Relaxed structures: P-3m1 SnSe2(0001) on P-3m1 ZrSe2(0001)

1 cell of SnSe2(0001) on 1 of ZrSe2(0001), with [2-1-10] along [11-20]; the film is strained by −1.0% and −1.0% in the plane and +1.8% along its normal. The learned potential PET-MAD placed the film on the substrate, for up to three pairs of terminations. DFT then relaxed up to 6 Å on each side of the interface, with the rest of the substrate held and the rest of the film rigid, and the same atoms of each slab alone.

The interface (16 Se, 4 Sn and 4 Zr atoms), relaxed in r2SCAN+rVV10:
24
Lattice="3.7959 0 0 -1.898 3.2873 0 0 0 60.48" pbc="T T F"
Se 1.899 1.095 6.905
Zr 1.893 3.279 8.467
Se -0.002 2.193 10.025
Se 1.898 1.096 13.043
Zr 0 0 14.611
Se 0 2.192 16.178
Se 1.898 1.096 19.236
Zr 0 0 20.803
Se 0 2.192 22.371
Se 1.905 1.107 25.382
Zr 0.003 0.002 26.941
Se 0.006 2.206 28.501
Se 1.911 1.115 31.594
Sn 0.014 2.211 33.172
Se 0.015 0.018 34.757
Se 0.027 2.214 37.843
Sn 0.027 0.023 39.433
Se 1.926 1.119 41.024
Se 0.027 2.214 44.175
Sn 0.027 0.023 45.766
Se 1.926 1.119 47.357
Se 0.038 2.221 50.409
Sn 0.039 0.028 51.995
Se 1.937 1.125 53.575

The strained slab of P-3m1 SnSe2(0001) alone (8 Se and 4 Sn atoms), relaxed in r2SCAN+rVV10:
12
Lattice="3.7959 0 0 -1.898 3.2873 0 0 0 35.84" pbc="T T F"
Se 1.927 1.114 6.887
Sn 0.03 2.21 8.469
Se 0.031 0.017 10.053
Se 0.027 2.214 13.183
Sn 0.027 0.023 14.773
Se 1.926 1.119 16.364
Se 0.027 2.214 19.515
Sn 0.027 0.023 21.106
Se 1.926 1.119 22.697
Se 0.038 2.221 25.749
Sn 0.039 0.028 27.335
Se 1.937 1.125 28.915
